Relaxed crystal structures

LiAlB4C4 (P63mc), relaxed in r2SCAN:
{"group": "P6_3mc", "cell": {"a": 5.444, "c": 7.19}, "sites": [["Al", "2b", "1/3", "2/3", 0.205], ["Li", "2b", "1/3", "2/3", 0.7722], ["C", "2b", "1/3", "2/3", 0.4774], ["B", "2a", 0, 0, 0.0149], ["C", "6c", 0.1675, 0.8325, 0.0126], ["B", "6c", 0.5017, 0.4983, 0.9974]]}

LiAlB4C4 (C2/m), relaxed in r2SCAN:
{"group": "C2/m", "cell": {"a": 9.414, "b": 5.461, "c": 7.667, "beta": 115.61}, "sites": [["Li", "4e", 0.25, 0.25, 0], ["Al", "4i", 0.1559, 0, 0.4639], ["C", "4i", 0.7435, 0, 0.2489], ["C", "4i", 0.2464, 0, 0.2567], ["C", "8j", 0.0002, 0.2497, 0.2679], ["B", "4i", 0.4214, 0, 0.2783], ["B", "4i", 0.9125, 0, 0.2547], ["B", "8j", 0.1576, 0.2517, 0.2446]]}

LiAlB4C4 (P21/c), relaxed in r2SCAN:
{"group": "P2_1/c", "cell": {"a": 5.441, "b": 6.656, "c": 5.355, "beta": 120.63}, "sites": [["Al", "2a", 0, 0, 0], ["Li", "2b", 0.5, 0, 0], ["C", "4e", 0.1521, 0.27, 0.2999], ["C", "4e", 0.6547, 0.2905, 0.2991], ["B", "4e", 0.3212, 0.2781, 0.1327], ["B", "4e", 0.8147, 0.2658, 0.1277]]}

LiAlB4C4 (Cmce), relaxed in r2SCAN:
{"group": "Cmce", "cell": {"a": 10.794, "b": 9.303, "c": 6.897}, "sites": [["Al", "8d", 0.1464, 0, 0], ["Li", "8f", 0, 0.2697, 0.9811], ["B", "8e", 0.25, 0.0955, 0.25], ["B", "8f", 0, 0.5874, 0.2773], ["B", "16g", 0.1261, 0.3381, 0.2344], ["C", "8e", 0.25, 0.925, 0.25], ["C", "8f", 0, 0.9191, 0.2284], ["C", "16g", 0.125, 0.1719, 0.2072]]}

AlB3C3 (P21/c), relaxed in r2SCAN:
{"group": "P2_1/c", "cell": {"a": 8.057, "b": 6.92, "c": 5.343, "beta": 119.98}, "sites": [["Al", "4e", 0.2967, -0.0266, -0.0532], ["C", "4e", 0.1234, 0.2977, 0.348], ["C", "4e", 0.453, 0.2894, 0.3492], ["C", "4e", 0.788, 0.2526, 0.3511], ["B", "4e", 0.2283, 0.257, 0.1742], ["B", "4e", 0.5622, 0.2593, 0.1802], ["B", "4e", 0.9037, 0.2842, 0.1882]]}
